Relaxed structures: Ni3Ga4 with Cu on 12 of 24 Ni sites and Al on 16 of 32 Ga sites

The cell and atoms relaxed within their starting symmetry. The learned potential PET-MAD chose the sites of any additives.

The crystal (Al16Cu12Ga16Ni12), relaxed in r2SCAN:
56
Lattice="9.9398 0.014 0.0038 -3.3001 9.3685 -0.0025 -3.3167 -4.6923 8.1111" pbc="T T T"
Al 9.889 0.054 0.046
Ni 4.07 2.326 0.043
Ni 7.455 0.01 0.069
Ga 1.573 2.491 0.054
Ga 0.094 6.877 0.07
Cu -2.403 7.066 0.057
Ga 5.073 3.6 1.937
Ga 1.68 -0.967 2.04
Ga 3.293 1.03 1.993
Ni 5.787 1.253 1.999
Ga 0.084 3.356 1.984
Ga 6.503 5.755 2.004
Ga 1.568 5.978 1.969
Ni 5.834 8.14 1.999
Al 6.611 -1.072 2.106
Al -1.613 1.109 2.08
Cu -2.394 3.493 2.059
Cu 2.572 3.553 2.082
Cu -0.928 5.846 2.088
Cu 4.045 5.882 2.055
Ni 0.841 4.7 3.938
Cu 0.821 -2.279 3.974
Ga 5.129 -0.083 3.997
Al -0.104 0.072 4.009
Cu 4.141 2.258 3.981
Al 3.348 -2.358 4.119
Al 8.23 -2.186 4.055
Cu 2.508 0.024 4.148
Al 6.68 2.198 4.055
Ni -0.846 2.42 4.103
Al 1.61 2.36 4.106
Ni 2.52 6.938 4.064
Ga 3.319 4.631 4.213
Ga -1.658 4.731 4.214
Ni 4.172 -1.136 6.04
Ga -1.732 0.989 6.011
Ga 4.874 3.549 5.952
Ga -3.142 5.848 6.014
Cu -2.436 -3.454 6.133
Ni -0.764 -1.256 6.069
Al -3.297 -1.1 6.078
Ni 0.758 1.16 6.063
Ni 5.717 1.245 6.096
Cu -2.501 3.413 6.144
Ga 0.182 3.626 6.058
Al 1.577 5.839 6.085
Al 1.707 -1.182 6.204
Ga 3.217 1.164 6.248
Al 3.268 -2.339 8.025
Cu -0.769 2.37 8.037
Al 1.71 2.357 8.027
Cu -4.129 4.649 7.986
Al 1.711 -4.619 8.094
Ni 5.735 -2.354 8.078
Al 0.029 -0.021 8.055
Al 4.992 -0.035 8.063
